Relaxed structures: R-3 ZnTiO3(0001) on R3m MoS2(0001)

3 cells of ZnTiO3(0001) on 7 of MoS2(0001), with [01-10] along [41-50]; the film is strained by −4.2% and −4.2% in the plane and +4.0% along its normal. The learned potential PET-MAD placed the film on the substrate, for up to three pairs of terminations. DFT then relaxed up to 6 Å on each side of the interface, with the rest of the substrate held and the rest of the film rigid, and the same atoms of each slab alone.

The interface (28 Mo, 72 O, 56 S, 24 Ti and 24 Zn atoms), relaxed in r2SCAN+rVV10:
204
Lattice="-1.5888 8.2555 0 -6.3551 -5.5037 0 0 0 56" pbc="T T F"
S -6.357 -1.825 7.214
S -3.18 -1.825 7.214
S -4.768 0.927 7.214
S -1.591 0.926 7.214
S -6.357 3.678 7.214
S -3.18 3.678 7.214
S -1.591 6.43 7.214
Mo -4.769 -2.743 8.769
Mo -6.358 0.008 8.769
Mo -3.18 0.008 8.769
Mo -0.003 0.009 8.769
Mo -4.769 2.76 8.769
Mo -1.591 2.76 8.769
Mo -3.18 5.512 8.769
S -6.357 -1.824 10.323
S -3.18 -1.824 10.323
S -4.768 0.928 10.323
S -1.591 0.928 10.323
S -6.357 3.679 10.323
S -3.179 3.679 10.323
S -1.591 6.431 10.323
S -4.766 -2.752 13.358
S -6.355 0 13.358
S -3.178 0 13.358
S 0 0 13.358
S -4.766 2.752 13.358
S -1.589 2.752 13.358
S -3.178 5.504 13.358
Mo -6.355 -3.669 14.912
Mo -4.766 -0.917 14.912
Mo -1.589 -0.917 14.912
Mo -6.355 1.835 14.912
Mo -3.178 1.835 14.912
Mo -4.766 4.586 14.912
Mo -1.589 4.586 14.912
S -4.766 -2.752 16.467
S -6.355 0 16.467
S -3.178 0 16.467
S 0 0 16.467
S -4.766 2.752 16.467
S -1.589 2.752 16.467
S -3.178 5.504 16.467
S -6.355 -3.669 19.56
S -4.766 -0.917 19.56
S -1.589 -0.917 19.56
S -6.355 1.835 19.56
S -3.178 1.835 19.56
S -4.766 4.586 19.56
S -1.589 4.586 19.56
Mo -6.355 -1.835 21.115
Mo -3.178 -1.835 21.115
Mo -4.766 0.917 21.115
Mo -1.589 0.917 21.115
Mo -6.355 3.669 21.115
Mo -3.178 3.669 21.115
Mo -1.589 6.421 21.115
S -6.355 -3.669 22.67
S -4.766 -0.917 22.67
S -1.589 -0.917 22.67
S -6.355 1.835 22.67
S -3.178 1.835 22.67
S -4.766 4.586 22.67
S -1.589 4.586 22.67
S -6.341 -1.837 25.722
S -3.165 -1.839 25.722
S -4.753 0.925 25.745
S -1.576 0.914 25.72
S -6.332 3.659 25.747
S -3.174 3.659 25.745
S -1.575 6.416 25.722
Mo -4.756 -2.749 27.28
Mo -6.346 -0.01 27.282
Mo -3.16 -0.009 27.277
Mo -7.941 2.745 27.277
Mo -4.751 2.745 27.318
Mo -1.566 2.746 27.279
Mo -3.162 5.505 27.278
S -6.341 -1.838 28.841
S -3.165 -1.844 28.832
S -4.752 0.886 28.847
S -1.581 0.916 28.834
S -6.366 3.678 28.84
S -3.134 3.677 28.844
S -1.572 6.421 28.832
Zn -5.658 -4.615 31.27
Zn -4.136 -0.008 31.3
Zn -2.541 4.51 31.289
O -5.057 -2.939 31.783
O -3.001 -1.382 31.814
O -5.893 -0.323 31.781
O -1.055 0.592 31.808
O -3.456 1.65 31.775
O -6.162 2.223 31.786
O -1.386 3.151 31.778
O -4.313 4.275 31.784
O -1.913 6.173 31.82
Ti -6.229 -1.874 32.691
Ti -1.461 -0.952 32.695
Ti -4.644 2.713 32.687
Ti -3.582 -2.784 33.15
Ti -6.764 0.873 33.149
Ti -1.986 1.797 33.142
O -5.192 1.305 34.049
O -3.144 2.938 34.047
O -4.737 -1.65 34.06
O -7.166 -0.692 34.063
O -2.399 0.236 34.057
O -0.429 2.228 34.058
O -5.581 3.897 34.053
O -3.614 5.897 34.064
O -1.554 7.516 34.064
Zn -5.7 -4.624 35.019
Zn -4.108 -0.038 35.02
Zn -2.523 4.549 35.019
Zn -6.229 -1.872 35.625
Zn -1.462 -0.956 35.627
Zn -4.64 2.714 35.622
O -5.139 -3.237 36.572
O -3.187 -1.214 36.573
O -5.591 -0.248 36.571
O -0.825 0.669 36.571
O -3.551 1.35 36.572
O -6.364 2.455 36.573
O -1.598 3.373 36.573
O -4.002 4.338 36.571
O -1.962 5.936 36.572
Ti -3.58 -2.789 37.443
Ti -6.757 0.88 37.443
Ti -1.991 1.797 37.443
Ti -5.698 -4.624 37.979
Ti -4.109 -0.037 37.979
Ti -2.521 4.549 37.979
O -4.502 -1.612 38.849
O -7.68 2.057 38.849
O -2.913 2.974 38.849
O -7.316 -0.507 38.85
O -2.55 0.41 38.85
O -5.278 1.089 38.851
O -0.511 2.006 38.851
O -5.727 4.079 38.85
O -3.689 5.675 38.851
Zn -6.228 -1.872 39.796
Zn -1.462 -0.955 39.796
Zn -4.639 2.714 39.796
Zn -3.58 -2.79 40.417
Zn -6.758 0.879 40.417
Zn -1.992 1.797 40.417
O -5.305 -3.048 41.365
O -2.943 -1.165 41.362
O -5.669 -0.485 41.363
O -0.903 0.433 41.363
O -3.716 1.538 41.365
O -6.12 2.504 41.362
O -1.354 3.421 41.362
O -4.08 4.102 41.363
O -2.127 6.124 41.365
Ti -5.698 -4.624 42.234
Ti -4.109 -0.038 42.234
Ti -2.521 4.549 42.234
Ti -6.228 -1.872 42.77
Ti -1.461 -0.955 42.77
Ti -4.639 2.714 42.77
O -6.62 -3.447 43.641
O -4.668 -1.424 43.641
O -2.63 0.172 43.643
O -5.032 1.14 43.641
O -7.846 2.245 43.641
O -3.079 3.162 43.641
O -5.807 3.841 43.643
O -1.041 4.758 43.643
O -3.443 5.726 43.641
Zn -3.58 -2.79 44.599
Zn -6.757 0.879 44.599
Zn -1.991 1.796 44.599
Zn -5.697 -4.625 45.19
Zn -4.108 -0.038 45.19
Zn -2.519 4.548 45.19
O -5.075 -3.015 46.156
O -3.024 -1.382 46.156
O -5.812 -0.306 46.158
O -1.046 0.611 46.158
O -3.486 1.572 46.156
O -6.201 2.287 46.156
O -1.435 3.204 46.156
O -4.223 4.28 46.158
O -1.897 6.158 46.156
Ti -6.227 -1.874 47.068
Ti -1.46 -0.956 47.068
Ti -4.638 2.713 47.068
Ti -3.578 -2.792 47.529
Ti -6.756 0.877 47.529
Ti -1.989 1.795 47.529
O -4.753 -1.723 48.434
O -7.097 -0.674 48.431
O -2.331 0.243 48.431
O -5.241 1.359 48.431
O -0.475 2.276 48.431
O -3.164 2.864 48.434
O -5.508 3.912 48.431
O -3.652 5.945 48.431
O -1.575 7.45 48.434
Zn -5.699 -4.627 48.795
Zn -4.11 -0.041 48.795
Zn -2.521 4.546 48.795

The strained slab of R-3 ZnTiO3(0001) alone (72 O, 24 Ti and 24 Zn atoms), relaxed in r2SCAN+rVV10:
120
Lattice="-1.5888 8.2555 0 -6.3551 -5.5037 0 0 0 30.72" pbc="T T F"
Zn -5.694 -4.623 6.666
Zn -4.105 -0.037 6.666
Zn -2.517 4.549 6.667
O -5.049 -2.944 7.034
O -2.973 -1.435 7.033
O -5.882 -0.319 7.033
O -1.116 0.599 7.033
O -3.46 1.642 7.034
O -6.151 2.234 7.034
O -1.384 3.151 7.034
O -4.293 4.267 7.034
O -1.872 6.229 7.035
Ti -6.223 -1.871 7.931
Ti -1.458 -0.954 7.931
Ti -4.635 2.714 7.931
Ti -3.575 -2.79 8.399
Ti -6.754 0.88 8.398
Ti -1.986 1.798 8.399
O -6.775 -3.28 9.304
O -4.728 -1.645 9.304
O -7.167 -0.69 9.305
O -2.401 0.228 9.304
O -5.187 1.306 9.304
O -3.139 2.941 9.304
O -5.578 3.897 9.305
O -3.598 5.893 9.304
O -1.55 7.527 9.305
Zn -5.694 -4.623 10.28
Zn -4.105 -0.037 10.279
Zn -2.516 4.549 10.279
Zn -6.223 -1.871 10.871
Zn -1.457 -0.954 10.871
Zn -4.635 2.715 10.871
O -5.135 -3.235 11.825
O -3.182 -1.212 11.827
O -5.586 -0.246 11.824
O -0.82 0.671 11.824
O -3.546 1.352 11.825
O -6.359 2.457 11.827
O -1.593 3.374 11.827
O -3.997 4.34 11.824
O -1.957 5.938 11.825
Ti -3.575 -2.788 12.697
Ti -6.752 0.881 12.697
Ti -1.986 1.799 12.697
Ti -5.693 -4.622 13.233
Ti -4.105 -0.036 13.233
Ti -2.516 4.551 13.233
O -4.497 -1.611 14.103
O -7.311 -0.505 14.104
O -2.545 0.412 14.104
O -5.273 1.091 14.105
O -0.507 2.008 14.105
O -7.675 2.058 14.103
O -2.908 2.976 14.103
O -5.722 4.081 14.104
O -3.684 5.677 14.105
Zn -6.223 -1.871 15.05
Zn -1.457 -0.953 15.05
Zn -4.635 2.716 15.05
Zn -3.576 -2.788 15.671
Zn -6.753 0.881 15.671
Zn -1.987 1.798 15.671
O -5.3 -3.047 16.619
O -2.938 -1.164 16.616
O -5.664 -0.483 16.617
O -0.898 0.434 16.617
O -3.711 1.54 16.619
O -6.115 2.505 16.616
O -1.349 3.423 16.616
O -4.075 4.104 16.617
O -2.123 6.126 16.619
Ti -5.693 -4.622 17.488
Ti -4.104 -0.036 17.488
Ti -2.516 4.551 17.488
Ti -6.223 -1.87 18.024
Ti -1.456 -0.953 18.024
Ti -4.634 2.716 18.024
O -6.616 -3.445 18.895
O -4.663 -1.423 18.895
O -2.625 0.173 18.896
O -5.027 1.141 18.895
O -7.841 2.247 18.895
O -3.074 3.164 18.895
O -5.803 3.843 18.896
O -1.036 4.76 18.896
O -3.438 5.728 18.895
Zn -3.575 -2.788 19.852
Zn -6.752 0.881 19.852
Zn -1.986 1.798 19.852
Zn -5.692 -4.623 20.443
Zn -4.103 -0.037 20.443
Zn -2.514 4.55 20.443
O -5.07 -3.013 21.41
O -3.019 -1.381 21.41
O -5.807 -0.304 21.412
O -1.041 0.613 21.412
O -3.481 1.573 21.41
O -6.196 2.289 21.41
O -1.43 3.206 21.41
O -4.218 4.282 21.412
O -1.892 6.16 21.41
Ti -6.222 -1.872 22.322
Ti -1.456 -0.955 22.322
Ti -4.633 2.714 22.322
Ti -3.573 -2.79 22.783
Ti -6.751 0.879 22.783
Ti -1.984 1.796 22.783
O -4.748 -1.721 23.688
O -7.092 -0.672 23.685
O -2.326 0.245 23.685
O -5.236 1.361 23.685
O -0.47 2.278 23.685
O -3.159 2.865 23.688
O -5.503 3.914 23.685
O -3.648 5.947 23.685
O -1.571 7.452 23.688
Zn -5.694 -4.625 24.049
Zn -4.105 -0.039 24.049
Zn -2.516 4.547 24.049
